Relaxed structures: SrAu2Sn2

Films of SrAu2Sn2 were cut with (010) or (100) faces. Each has the bulk's composition, and bare surfaces. Indices refer to the conventional cell of the ordered crystal (P21/m). The in-plane lattice was held at the bulk's, and all atoms relaxed.

SrAu2Sn2 (P21/m), relaxed in PBEsol:
{"group": "P2_1/m", "cell": {"a": 4.734, "b": 4.621, "c": 11.266, "beta": 91.77}, "sites": [["Au", "2e", 0.1986, 0.25, 0.0007], ["Au", "2e", 0.2537, 0.75, 0.6383], ["Sn", "2e", 0.2527, 0.25, 0.4971], ["Sn", "2e", 0.2942, 0.75, 0.875], ["Sr", "2e", 0.2346, 0.75, 0.2407]]}

The (010) surface of SrAu2Sn2 (P21/m), 9.2 Å film, relaxed in r2SCAN:
20
Lattice="11.3533 0.0173 0 -0.1416 4.75 0 0 0 19.9315" pbc="T T F"
Sn 1.333 3.601 6.019
Sn 5.576 1.278 6.358
Au 0.202 1.201 6.673
Au 3.977 3.645 6.67
Sr 8.444 3.602 6.769
Au 11.223 3.616 8.419
Sr 2.724 1.205 8.693
Au 7.242 1.183 8.714
Sn 5.619 3.538 8.822
Sn 9.989 1.217 9.055
Sn 1.223 3.55 10.876
Sn 5.593 1.229 11.11
Au 3.969 3.584 11.218
Sr 8.488 3.563 11.238
Au -0.011 1.151 11.512
Sr 2.768 1.166 13.163
Au 7.235 1.122 13.261
Au 11.01 3.567 13.259
Sn 5.636 3.489 13.574
Sn 9.879 1.166 13.912

The (010) surface of SrAu2Sn2 (P21/m), 9.2 Å film, relaxed in PBEsol:
20
Lattice="11.2641 0.0013 0 -0.1471 4.733 0 0 0 19.9315" pbc="T T F"
Sn 1.352 3.593 6.047
Sn 5.524 1.256 6.379
Au 0.22 1.202 6.705
Au 3.98 3.601 6.682
Sr 8.371 3.593 6.815
Au 11.138 3.597 8.417
Sr 2.705 1.194 8.709
Au 7.191 1.197 8.71
Sn 5.574 3.536 8.855
Sn 9.919 1.207 9.069
Sn 1.198 3.527 10.863
Sn 5.543 1.199 11.076
Au 3.926 3.538 11.221
Sr 8.412 3.541 11.222
Au -0.021 1.138 11.515
Sr 2.746 1.141 13.117
Au 7.137 1.133 13.249
Au 10.897 3.532 13.227
Sn 5.593 3.478 13.553
Sn 9.765 1.141 13.885

The (100) surface of SrAu2Sn2 (P21/m), 9.5 Å film, relaxed in r2SCAN:
20
Lattice="4.6698 0 0 0 11.3533 0 0 0 20.5246" pbc="T T F"
Sn 1.167 1.138 6.215
Sn 3.502 5.437 6.658
Au 1.167 3.766 6.889
Au 3.502 11.272 6.94
Sr 1.167 8.381 7.052
Au 1.167 11.138 8.709
Sr 3.502 2.516 8.957
Sn 1.167 5.443 9.029
Au 3.502 7.031 9.091
Sn 3.502 9.776 9.381
Sn 1.167 1.131 11.143
Au 1.167 3.876 11.434
Sn 3.502 5.464 11.495
Sr 1.167 8.391 11.568
Au 3.502 11.122 11.816
Sr 3.502 2.526 13.473
Au 3.502 7.141 13.636
Au 1.167 10.988 13.585
Sn 1.167 5.47 13.866
Sn 3.502 9.769 14.309

The (100) surface of SrAu2Sn2 (P21/m), 9.5 Å film, relaxed in PBEsol:
20
Lattice="4.6205 0 0 0 11.2641 0 0 0 20.5246" pbc="T T F"
Sn 1.155 1.176 6.224
Sn 3.465 5.396 6.662
Au 1.155 3.786 6.902
Au 3.465 11.204 6.954
Sr 1.155 8.324 7.08
Au 1.155 11.075 8.694
Sr 3.465 2.502 8.973
Sn 1.155 5.405 9.077
Au 3.465 7.001 9.057
Sn 3.465 9.719 9.39
Sn 1.155 1.102 11.134
Sn 3.465 5.416 11.447
Au 1.155 3.82 11.467
Sr 1.155 8.319 11.552
Au 3.465 11.01 11.83
Sr 3.465 2.497 13.445
Au 3.465 7.035 13.622
Au 1.155 10.881 13.57
Sn 1.155 5.425 13.862
Sn 3.465 9.645 14.301
